Relaxed structures from a DFT study of the reaction O-Hf(NEtMe)3* + H2O → O-Hf(NEtMe)2(OH)* + HNEtMe (co-reactant's ligand exchange; following O-H* + Hf(NEtMe)4 → O-Hf(NEtMe)3* + HNEtMe; the grafted Hf is bonded to one O and one OH of the surface) on amorphous Ta2O5 with 4.7 OH per nm²

They can include metastable forms and reference structures, such as a clean host or a free molecule. Learned potentials proposed many of the starting structures, and made any amorphous part.

A slab (C9H37HfN3O67Ta24), relaxed in r2SCAN+rVV10 with the first 49 atoms held:
141
Lattice="11.1278 0 0 -0.443 11.4116 0 0 0 30" pbc="T T F"
H 3.724 9.519 6
H 2.882 7.387 6.176
O 2.842 9.295 6.318
O 2.924 6.495 6.567
H 0.595 9.244 6.573
H 1.854 0.684 7.546
O 0.745 9.534 7.479
H 6.773 5.905 7.679
O 9.882 7.999 7.74
O 7.698 6.181 7.752
O 4.599 10.292 7.785
O 2.536 0.328 8.125
O 4.84 5.154 8.054
Ta 2.679 9.712 8.248
Ta 3.183 6.081 8.387
O 7.596 0.341 8.471
O 9.711 10.951 8.577
H 5.228 4.592 8.747
O 1.61 5.16 8.701
O 10.525 2.332 8.774
O 10.202 5.142 8.752
Ta 9.133 6.652 8.841
O 3.209 7.957 8.753
Ta 5.841 0.005 9.033
O 1.934 2.64 8.963
Ta 10.502 9.309 9.037
O 4.866 1.625 9.154
Ta 9.224 1.087 9.33
Ta 0.372 3.85 9.551
O 7.918 2.576 9.663
O 1.227 9.526 9.707
Ta 3.028 1.444 9.814
O 8.508 8.423 9.819
O 3.427 10.754 9.916
O -0.254 7.551 10.128
O 3.652 5.792 10.381
O 8.093 5.994 10.474
O 5.946 4.169 10.618
O 5.814 10.594 10.649
Ta 7.89 4.029 10.814
O 9.86 3.814 10.904
O 9.649 0.663 11.041
O 5.704 8.032 10.97
O 10.435 9.963 11.014
O 1.763 1.004 11.234
O 3.557 2.826 11.165
O 1.224 3.877 11.188
Ta 7.494 7.897 11.373
O 2.809 8.551 11.393
Ta 4.332 4.617 11.554
Ta 0.795 8.428 11.558
Ta 4.367 9.522 11.568
Ta 0.202 0 12.231
O 1.263 6.78 12.446
O -0.045 2.039 12.534
O 7.722 9.395 12.466
O 3.756 11.151 12.514
O 7.998 3.521 12.594
Ta 1.946 2.717 12.71
O 10.228 8.072 12.726
O 0.988 9.998 12.718
O 5.37 5.554 12.86
Ta 10.036 3.578 13.001
O 2.935 4.581 12.976
O 9.989 5.419 12.955
O 7.708 6.812 12.981
O 4.876 8.99 13.331
O 3.56 2.219 13.642
O 9.64 11.125 13.684
O 1.564 0.869 13.787
O 0.8 3.917 13.854
Ta 1.766 5.834 14.041
Ta 3.396 0.321 14.064
Ta 9.651 6.964 14.075
Ta 8.167 10.118 14.194
Ta 6.498 5.939 14.32
O 3.09 7.143 14.309
O 6.531 11.053 14.274
O 9.409 3.105 14.741
O 0.145 6.618 14.923
O 8.673 8.454 14.943
O 2.834 9.965 14.917
Ta 4.112 8.578 15.047
O 8.319 5.599 15.101
O 6.191 4.294 15.238
O 5.729 7.272 15.267
O 4.662 0.696 15.506
Ta 7.902 3.616 15.791
O 2.328 5.311 15.885
O 7.205 1.892 15.997
Ta 6.359 0.136 16.093
O 7.923 10.71 16.183
H 1.783 4.693 16.381
O 5.148 9.65 16.431
H 3.014 6.863 16.712
O 3.477 7.726 16.807
H 7.387 8.232 16.915
H 8.325 10.278 16.944
H 4.719 5.57 17.383
H 2.836 10.695 17.424
H 9.7 8.69 17.524
O 8.314 3.976 17.557
H 8.055 6.781 17.632
C 7.744 7.813 17.856
O 6.36 0.32 18.01
H 4.483 4.042 18.181
H 7.904 3.426 18.31
C 8.969 8.595 18.333
C 4.697 5.098 18.368
Hf 4.764 8.416 18.352
H 2.03 9.475 18.427
C 2.343 10.524 18.384
H 1.438 11.132 18.401
H 5.413 11.056 18.585
H 8.685 9.592 18.694
H 6.858 1.686 18.84
H 5.693 5.19 18.806
H 2.634 5.497 18.844
N 6.644 7.804 18.81
H 9.473 8.095 19.162
O 7.126 2.52 19.31
C 3.63 5.684 19.285
H 3.936 0.544 19.514
H 6.3 2.971 19.509
N 4.487 10.101 19.541
C 3.251 10.881 19.547
N 3.781 7.102 19.584
H 7.507 6.182 19.856
C 7.018 7.149 20.053
H 3.638 5.121 20.233
H 1.803 7.282 20.337
H 2.722 10.718 20.497
C 2.849 7.475 20.629
H 7.723 7.749 20.643
H 6.133 6.973 20.666
H 6.19 9.771 20.733
C 5.248 10.317 20.769
H 2.936 8.533 20.874
H 5.478 11.383 20.908
H 3.031 6.901 21.55
H 4.685 9.982 21.65

A slab (C6H28HfN2O67Ta24), relaxed in r2SCAN+rVV10 with the first 49 atoms held:
128
Lattice="11.1278 0 0 -0.443 11.4116 0 0 0 30" pbc="T T F"
H 3.724 9.519 6
H 2.882 7.387 6.176
O 2.842 9.295 6.318
O 2.924 6.495 6.567
H 0.595 9.244 6.573
H 1.854 0.684 7.546
O 0.745 9.534 7.479
H 6.773 5.905 7.679
O 9.882 7.999 7.74
O 7.698 6.181 7.752
O 4.599 10.292 7.785
O 2.536 0.328 8.125
O 4.84 5.154 8.054
Ta 2.679 9.712 8.248
Ta 3.183 6.081 8.387
O 7.596 0.341 8.471
O 9.711 10.951 8.577
H 5.228 4.592 8.747
O 1.61 5.16 8.701
O 10.525 2.332 8.774
O 10.202 5.142 8.752
Ta 9.133 6.652 8.841
O 3.209 7.957 8.753
Ta 5.841 0.005 9.033
O 1.934 2.64 8.963
Ta 10.502 9.309 9.037
O 4.866 1.625 9.154
Ta 9.224 1.087 9.33
Ta 0.372 3.85 9.551
O 7.918 2.576 9.663
O 1.227 9.526 9.707
Ta 3.028 1.444 9.814
O 8.508 8.423 9.819
O 3.427 10.754 9.916
O -0.254 7.551 10.128
O 3.652 5.792 10.381
O 8.093 5.994 10.474
O 5.946 4.169 10.618
O 5.814 10.594 10.649
Ta 7.89 4.029 10.814
O 9.86 3.814 10.904
O 9.649 0.663 11.041
O 5.704 8.032 10.97
O 10.435 9.963 11.014
O 1.763 1.004 11.234
O 3.557 2.826 11.165
O 1.224 3.877 11.188
Ta 7.494 7.897 11.373
O 2.809 8.551 11.393
Ta 4.33 4.621 11.559
Ta 0.793 8.432 11.559
Ta 4.37 9.521 11.571
Ta -0.244 11.405 12.243
O -0.029 2.032 12.526
O 1.26 6.788 12.456
O 7.725 9.365 12.484
O 3.793 11.13 12.547
O 8.004 3.529 12.592
Ta 1.959 2.705 12.7
O 10.22 8.08 12.73
O 0.985 9.994 12.717
O 5.359 5.569 12.87
Ta 10.05 3.579 12.969
O 2.927 4.575 12.967
O 9.995 5.417 12.972
O 7.7 6.787 12.985
O 4.881 8.934 13.338
O 3.605 2.236 13.623
O 9.651 11.13 13.693
O 1.605 0.893 13.793
O 0.799 3.903 13.847
Ta 1.729 5.809 14.045
Ta 3.457 0.375 14.092
Ta 9.638 6.986 14.079
Ta 8.145 10.152 14.209
O 6.634 11.173 14.215
Ta 6.522 5.889 14.319
O 3.099 7.069 14.33
O 9.421 3.054 14.705
O 0.133 6.63 14.931
O 2.742 9.958 14.903
O 8.636 8.415 14.975
Ta 3.994 8.613 14.993
O 6.245 4.191 15.121
O 8.322 5.577 15.117
O 5.747 7.139 15.423
O 4.658 0.668 15.548
Ta 7.946 3.554 15.758
O 2.274 5.254 15.879
O 7.279 1.874 16.063
Ta 6.382 0.108 16.223
O 5.248 9.55 16.194
O 7.882 10.611 16.231
H 1.708 4.655 16.373
H 3.141 6.843 16.724
O 3.618 7.69 16.845
H 8.24 7.994 16.899
H 8.019 9.929 16.914
H 4.401 4.951 16.989
O 8.471 3.991 17.525
Hf 5.692 7.791 17.501
O 7.616 8.194 17.613
O 6.285 0.142 17.992
H 5.433 3.927 17.971
C 4.776 4.811 18.005
H 8.413 3.339 18.229
N 5.576 5.97 18.391
H 3.283 9.644 18.535
H 3.112 3.582 18.608
H 5.521 10.149 18.742
C 3.596 4.509 18.923
H 2.854 5.309 18.879
N 5.219 9.24 19.183
H 6.95 4.755 19.434
C 3.78 9.458 19.488
C 6.414 5.705 19.551
H 3.302 7.361 19.649
H 7.169 6.486 19.671
H 3.907 4.384 19.962
H 7.091 9.1 20.12
H 3.697 10.373 20.087
C 3.134 8.288 20.2
H 2.058 8.449 20.272
C 6.039 9.102 20.402
H 5.834 5.648 20.482
H 5.81 8.173 20.92
H 5.853 9.942 21.079
H 3.518 8.16 21.214

A slab (C6H28HfN2O67Ta24), relaxed in r2SCAN+rVV10 with the first 49 atoms held:
128
Lattice="11.1278 0 0 -0.443 11.4116 0 0 0 30" pbc="T T F"
H 3.724 9.519 6
H 2.882 7.387 6.176
O 2.842 9.295 6.318
O 2.924 6.495 6.567
H 0.595 9.244 6.573
H 1.854 0.684 7.546
O 0.745 9.534 7.479
H 6.773 5.905 7.679
O 9.882 7.999 7.74
O 7.698 6.181 7.752
O 4.599 10.292 7.785
O 2.536 0.328 8.125
O 4.84 5.154 8.054
Ta 2.679 9.712 8.248
Ta 3.183 6.081 8.387
O 7.596 0.341 8.471
O 9.711 10.951 8.577
H 5.228 4.592 8.747
O 1.61 5.16 8.701
O 10.525 2.332 8.774
O 10.202 5.142 8.752
Ta 9.133 6.652 8.841
O 3.209 7.957 8.753
Ta 5.841 0.005 9.033
O 1.934 2.64 8.963
Ta 10.502 9.309 9.037
O 4.866 1.625 9.154
Ta 9.224 1.087 9.33
Ta 0.372 3.85 9.551
O 7.918 2.576 9.663
O 1.227 9.526 9.707
Ta 3.028 1.444 9.814
O 8.508 8.423 9.819
O 3.427 10.754 9.916
O -0.254 7.551 10.128
O 3.652 5.792 10.381
O 8.093 5.994 10.474
O 5.946 4.169 10.618
O 5.814 10.594 10.649
Ta 7.89 4.029 10.814
O 9.86 3.814 10.904
O 9.649 0.663 11.041
O 5.704 8.032 10.97
O 10.435 9.963 11.014
O 1.763 1.004 11.234
O 3.557 2.826 11.165
O 1.224 3.877 11.188
Ta 7.494 7.897 11.373
O 2.809 8.551 11.393
Ta 4.33 4.619 11.555
Ta 0.793 8.43 11.558
Ta 4.369 9.524 11.572
Ta -0.239 11.401 12.244
O 1.25 6.775 12.436
O -0.028 2.029 12.535
O 7.724 9.368 12.487
O 3.799 11.138 12.55
O 8.004 3.525 12.589
Ta 1.96 2.706 12.703
O 10.219 8.078 12.736
O 0.982 9.988 12.721
O 5.359 5.567 12.862
Ta 10.046 3.574 12.974
O 2.925 4.58 12.961
O 9.99 5.413 12.972
O 7.699 6.79 12.983
O 4.89 8.944 13.339
O 3.61 2.251 13.633
O 9.653 11.128 13.695
O 1.622 0.891 13.792
O 0.8 3.902 13.851
Ta 1.734 5.815 14.033
Ta 3.479 0.388 14.102
Ta 9.641 6.976 14.081
Ta 8.147 10.151 14.209
O 6.646 11.178 14.247
Ta 6.525 5.88 14.309
O 3.067 7.115 14.298
O 9.404 3.06 14.708
O 0.136 6.615 14.933
O 2.763 9.975 14.912
O 8.637 8.414 14.983
Ta 4.007 8.618 14.994
O 6.263 4.158 15.086
O 8.318 5.594 15.117
O 5.72 7.109 15.406
O 4.683 0.677 15.559
Ta 7.933 3.54 15.779
O 2.357 5.266 15.848
O 7.302 1.862 16.162
O 5.255 9.533 16.219
O 7.895 10.608 16.247
Ta 6.387 0.098 16.271
H 1.896 4.573 16.329
H 3.158 6.787 16.642
H 8.106 7.985 16.667
O 3.611 7.643 16.817
H 8.133 9.987 16.949
H 4.529 3.984 17.005
O 8.458 4.112 17.504
Hf 5.647 7.74 17.526
O 7.593 7.939 17.496
H 8.594 5.051 17.671
O 6.251 0.114 18.032
C 4.437 3.838 18.082
H 3.565 3.204 18.264
H 5.312 3.287 18.435
H 3.391 5.686 18.403
H 3.274 9.499 18.572
N 5.436 6.06 18.658
C 4.275 5.178 18.795
H 5.514 10.128 18.814
N 5.232 9.193 19.201
H 6.827 4.597 19.339
H 7.389 6.267 19.435
C 6.513 5.624 19.544
C 3.785 9.318 19.518
H 4.087 5.007 19.866
H 3.439 8.351 19.894
H 7.094 8.761 20.077
H 3.898 11.38 20.134
C 6.064 8.935 20.39
C 3.473 10.441 20.493
H 6.192 5.668 20.595
H 2.392 10.563 20.571
H 5.698 8.047 20.907
H 6.053 9.784 21.076
H 3.856 10.242 21.494

A slab (C6H28HfN2O67Ta24), relaxed in r2SCAN+rVV10 with the first 49 atoms held:
128
Lattice="11.1278 0 0 -0.443 11.4116 0 0 0 30" pbc="T T F"
H 3.724 9.519 6
H 2.882 7.387 6.176
O 2.842 9.295 6.318
O 2.924 6.495 6.567
H 0.595 9.244 6.573
H 1.854 0.684 7.546
O 0.745 9.534 7.479
H 6.773 5.905 7.679
O 9.882 7.999 7.74
O 7.698 6.181 7.752
O 4.599 10.292 7.785
O 2.536 0.328 8.125
O 4.84 5.154 8.054
Ta 2.679 9.712 8.248
Ta 3.183 6.081 8.387
O 7.596 0.341 8.471
O 9.711 10.951 8.577
H 5.228 4.592 8.747
O 1.61 5.16 8.701
O 10.525 2.332 8.774
O 10.202 5.142 8.752
Ta 9.133 6.652 8.841
O 3.209 7.957 8.753
Ta 5.841 0.005 9.033
O 1.934 2.64 8.963
Ta 10.502 9.309 9.037
O 4.866 1.625 9.154
Ta 9.224 1.087 9.33
Ta 0.372 3.85 9.551
O 7.918 2.576 9.663
O 1.227 9.526 9.707
Ta 3.028 1.444 9.814
O 8.508 8.423 9.819
O 3.427 10.754 9.916
O -0.254 7.551 10.128
O 3.652 5.792 10.381
O 8.093 5.994 10.474
O 5.946 4.169 10.618
O 5.814 10.594 10.649
Ta 7.89 4.029 10.814
O 9.86 3.814 10.904
O 9.649 0.663 11.041
O 5.704 8.032 10.97
O 10.435 9.963 11.014
O 1.763 1.004 11.234
O 3.557 2.826 11.165
O 1.224 3.877 11.188
Ta 7.494 7.897 11.373
O 2.809 8.551 11.393
Ta 4.332 4.62 11.558
Ta 0.793 8.433 11.557
Ta 4.37 9.527 11.57
Ta -0.24 11.402 12.244
O 1.243 6.775 12.433
O -0.025 2.028 12.532
O 7.73 9.372 12.48
O 3.802 11.148 12.542
O 8.005 3.521 12.588
Ta 1.962 2.709 12.701
O 10.215 8.083 12.736
O 0.983 9.991 12.718
O 5.36 5.551 12.88
Ta 10.055 3.579 12.964
O 2.924 4.583 12.96
O 9.982 5.418 12.96
O 7.683 6.796 12.992
O 4.899 8.958 13.335
O 3.616 2.261 13.627
O 9.66 11.122 13.699
O 1.627 0.898 13.791
O 0.801 3.911 13.845
Ta 1.733 5.821 14.029
Ta 3.483 0.4 14.095
Ta 9.634 6.974 14.076
Ta 8.158 10.132 14.207
O 6.646 11.153 14.248
Ta 6.502 5.896 14.339
O 3.075 7.122 14.266
O 9.426 3.057 14.695
O 0.133 6.613 14.924
O 2.749 9.989 14.891
O 8.629 8.402 14.986
Ta 3.988 8.629 14.979
O 8.316 5.582 15.111
O 6.241 4.208 15.17
O 5.689 7.135 15.425
O 4.678 0.684 15.562
Ta 7.957 3.553 15.759
O 2.343 5.306 15.859
O 7.294 1.872 16.058
Ta 6.392 0.101 16.241
O 5.212 9.56 16.243
O 7.897 10.589 16.243
H 1.807 4.698 16.376
H 3.095 6.834 16.636
O 3.524 7.71 16.785
H 8.093 7.796 16.817
H 8.128 9.959 16.936
O 8.547 4.001 17.499
Hf 5.545 7.792 17.55
O 7.488 7.845 17.571
H 5.572 3.675 17.792
O 6.345 0.177 18.01
H 8.406 3.404 18.241
H 3.32 9.751 18.512
H 3.295 4.985 18.722
N 5.046 6.195 18.719
H 5.619 10.188 18.828
C 5.686 3.782 18.874
H 7.002 5.492 18.887
H 3.012 6.709 18.927
H 6.469 3.099 19.212
C 3.696 5.899 19.176
N 5.229 9.292 19.21
H 4.76 3.438 19.336
C 6.006 5.228 19.252
C 3.799 9.597 19.481
H 4.55 0.274 19.911
H 3.347 8.712 19.935
H 6.998 8.641 20.141
H 3.676 5.76 20.267
H 6.032 5.307 20.353
C 5.985 8.93 20.423
C 3.599 10.827 20.353
H 2.534 11.053 20.422
H 5.504 8.08 20.909
H 6.043 9.766 21.123
H 3.97 10.678 21.367

A slab (C6H28HfN2O67Ta24), relaxed in r2SCAN+rVV10 with the first 49 atoms held:
128
Lattice="11.1278 0 0 -0.443 11.4116 0 0 0 30" pbc="T T F"
H 3.724 9.519 6
H 2.882 7.387 6.176
O 2.842 9.295 6.318
O 2.924 6.495 6.567
H 0.595 9.244 6.573
H 1.854 0.684 7.546
O 0.745 9.534 7.479
H 6.773 5.905 7.679
O 9.882 7.999 7.74
O 7.698 6.181 7.752
O 4.599 10.292 7.785
O 2.536 0.328 8.125
O 4.84 5.154 8.054
Ta 2.679 9.712 8.248
Ta 3.183 6.081 8.387
O 7.596 0.341 8.471
O 9.711 10.951 8.577
H 5.228 4.592 8.747
O 1.61 5.16 8.701
O 10.525 2.332 8.774
O 10.202 5.142 8.752
Ta 9.133 6.652 8.841
O 3.209 7.957 8.753
Ta 5.841 0.005 9.033
O 1.934 2.64 8.963
Ta 10.502 9.309 9.037
O 4.866 1.625 9.154
Ta 9.224 1.087 9.33
Ta 0.372 3.85 9.551
O 7.918 2.576 9.663
O 1.227 9.526 9.707
Ta 3.028 1.444 9.814
O 8.508 8.423 9.819
O 3.427 10.754 9.916
O -0.254 7.551 10.128
O 3.652 5.792 10.381
O 8.093 5.994 10.474
O 5.946 4.169 10.618
O 5.814 10.594 10.649
Ta 7.89 4.029 10.814
O 9.86 3.814 10.904
O 9.649 0.663 11.041
O 5.704 8.032 10.97
O 10.435 9.963 11.014
O 1.763 1.004 11.234
O 3.557 2.826 11.165
O 1.224 3.877 11.188
Ta 7.494 7.897 11.373
O 2.809 8.551 11.393
Ta 4.33 4.618 11.559
Ta 0.796 8.417 11.564
Ta 4.364 9.528 11.559
Ta -0.238 11.401 12.234
O -0.038 2.026 12.529
O 1.269 6.781 12.457
O 7.709 9.376 12.495
O 3.763 11.151 12.52
O 8.007 3.524 12.59
Ta 1.955 2.708 12.704
O 10.232 8.081 12.735
O 0.997 9.996 12.711
O 5.367 5.538 12.883
Ta 10.055 3.585 12.964
O 2.925 4.58 12.963
O 9.996 5.424 12.961
O 7.708 6.798 12.985
O 4.884 8.989 13.319
O 3.571 2.228 13.636
O 9.664 11.093 13.703
O 1.578 0.872 13.789
O 0.798 3.903 13.849
Ta 3.41 0.332 14.073
Ta 1.747 5.807 14.064
Ta 9.652 6.976 14.083
Ta 8.176 10.115 14.221
O 6.607 11.183 14.226
Ta 6.501 5.935 14.333
O 3.07 7.117 14.352
O 9.42 3.09 14.705
O 0.144 6.612 14.936
O 2.82 9.974 14.912
O 8.653 8.426 14.958
Ta 4.084 8.578 15.007
O 8.345 5.601 15.124
O 6.245 4.289 15.266
O 5.706 7.244 15.287
O 4.675 0.726 15.507
Ta 7.983 3.643 15.783
O 2.34 5.215 15.855
Ta 6.408 0.194 16.032
O 7.27 1.939 15.999
O 5.229 9.68 16.225
O 7.883 10.608 16.2
H 1.882 4.501 16.306
H 3.185 6.954 16.864
O 3.552 7.856 16.882
H 7.893 9.948 16.936
O 8.586 3.935 17.547
O 6.445 0.205 17.948
H 3.29 10.649 17.904
H 7.266 6.398 18.044
Hf 5.14 8.619 18.11
H 8.4 3.335 18.275
O 7.124 9.123 18.294
H 6.284 4.982 18.379
H 6.569 11.046 18.488
H 1.445 9.16 18.665
H 0.98 10.867 18.699
C 6.598 5.953 18.79
H 7.705 8.671 18.91
H 4.002 5.246 18.951
N 5.437 6.805 18.961
C 3.096 10.517 18.978
C 1.634 10.119 19.152
H 3.728 0.092 19.428
N 4.043 9.542 19.51
C 4.31 6.109 19.561
H 3.452 6.779 19.652
H 8.281 5.147 19.905
C 7.377 5.732 20.086
H 1.363 10.033 20.205
H 7.678 6.692 20.515
H 4.539 5.738 20.569
H 6.775 5.212 20.832
C 4.074 9.455 20.951
H 4.829 8.731 21.263
H 3.114 9.13 21.373
H 4.323 10.424 21.406

A slab (C6H28HfN2O67Ta24), relaxed in r2SCAN+rVV10 with the first 49 atoms held:
128
Lattice="11.1278 0 0 -0.443 11.4116 0 0 0 30" pbc="T T F"
H 3.724 9.519 6
H 2.882 7.387 6.176
O 2.842 9.295 6.318
O 2.924 6.495 6.567
H 0.595 9.244 6.573
H 1.854 0.684 7.546
O 0.745 9.534 7.479
H 6.773 5.905 7.679
O 9.882 7.999 7.74
O 7.698 6.181 7.752
O 4.599 10.292 7.785
O 2.536 0.328 8.125
O 4.84 5.154 8.054
Ta 2.679 9.712 8.248
Ta 3.183 6.081 8.387
O 7.596 0.341 8.471
O 9.711 10.951 8.577
H 5.228 4.592 8.747
O 1.61 5.16 8.701
O 10.525 2.332 8.774
O 10.202 5.142 8.752
Ta 9.133 6.652 8.841
O 3.209 7.957 8.753
Ta 5.841 0.005 9.033
O 1.934 2.64 8.963
Ta 10.502 9.309 9.037
O 4.866 1.625 9.154
Ta 9.224 1.087 9.33
Ta 0.372 3.85 9.551
O 7.918 2.576 9.663
O 1.227 9.526 9.707
Ta 3.028 1.444 9.814
O 8.508 8.423 9.819
O 3.427 10.754 9.916
O -0.254 7.551 10.128
O 3.652 5.792 10.381
O 8.093 5.994 10.474
O 5.946 4.169 10.618
O 5.814 10.594 10.649
Ta 7.89 4.029 10.814
O 9.86 3.814 10.904
O 9.649 0.663 11.041
O 5.704 8.032 10.97
O 10.435 9.963 11.014
O 1.763 1.004 11.234
O 3.557 2.826 11.165
O 1.224 3.877 11.188
Ta 7.494 7.897 11.373
O 2.809 8.551 11.393
Ta 4.323 4.61 11.555
Ta 0.8 8.408 11.565
Ta 4.365 9.526 11.584
Ta -0.198 11.407 12.202
O -0.059 2.032 12.548
O 1.262 6.783 12.461
O 7.707 9.404 12.468
O 3.763 11.199 12.498
O 7.993 3.502 12.582
Ta 1.929 2.74 12.72
O 10.213 8.08 12.735
O 1.006 9.989 12.708
O 5.371 5.512 12.887
Ta 10.019 3.575 12.995
O 2.908 4.624 12.953
O 9.949 5.418 12.981
O 7.691 6.823 13
O 4.85 9.026 13.345
O 3.549 2.299 13.663
O 9.736 11.09 13.699
O 1.603 0.886 13.765
O 0.767 3.921 13.845
Ta 3.446 0.383 14.057
Ta 1.778 5.844 14.095
Ta 9.654 6.976 14.095
Ta 8.243 10.133 14.158
O 6.742 11.334 14.189
Ta 6.497 5.938 14.328
O 3.011 7.21 14.444
O 9.345 3.121 14.749
O 0.14 6.613 14.949
O 8.686 8.472 14.965
O 2.884 10.079 14.966
Ta 4.109 8.63 15.123
O 6.266 4.248 15.24
O 8.32 5.65 15.159
O 5.669 7.248 15.245
O 4.818 0.834 15.399
O 2.367 5.11 15.806
Ta 6.49 0.241 15.948
Ta 7.954 3.68 15.889
O 8.021 10.721 16.135
H 2.067 4.277 16.177
O 5.333 9.81 16.179
O 7.315 1.964 16.351
H 8.247 10.09 16.825
O 3.544 8.073 16.961
H 3.29 7.147 17.07
H 7.52 7.466 17.337
O 8.512 4.23 17.603
H 5.617 5.843 17.553
H 2.327 9.901 17.824
H 8.677 5.138 17.878
O 5.951 11.322 17.973
C 7.24 7.877 18.325
H 7.437 8.965 18.263
Hf 4.836 9.498 18.406
O 3.028 10.278 18.36
C 5.413 6.315 18.529
N 5.823 7.694 18.565
H 6.696 0.515 18.656
H 4.34 6.231 18.718
H 9.226 7.443 19.088
H 5.904 5.702 19.297
C 8.183 7.32 19.394
H 8 6.257 19.57
H 4.534 0.329 20.028
H 8.045 7.831 20.347
N 5.114 9.957 20.387
H 6.949 0.936 20.655
C 4.623 11.25 20.848
H 5.84 8.15 21.135
C 6.149 0.774 21.387
C 5.65 9.166 21.475
H 5.724 1.748 21.639
H 3.87 11.098 21.639
H 6.591 9.568 21.88
H 6.621 0.374 22.284
H 4.938 9.12 22.314
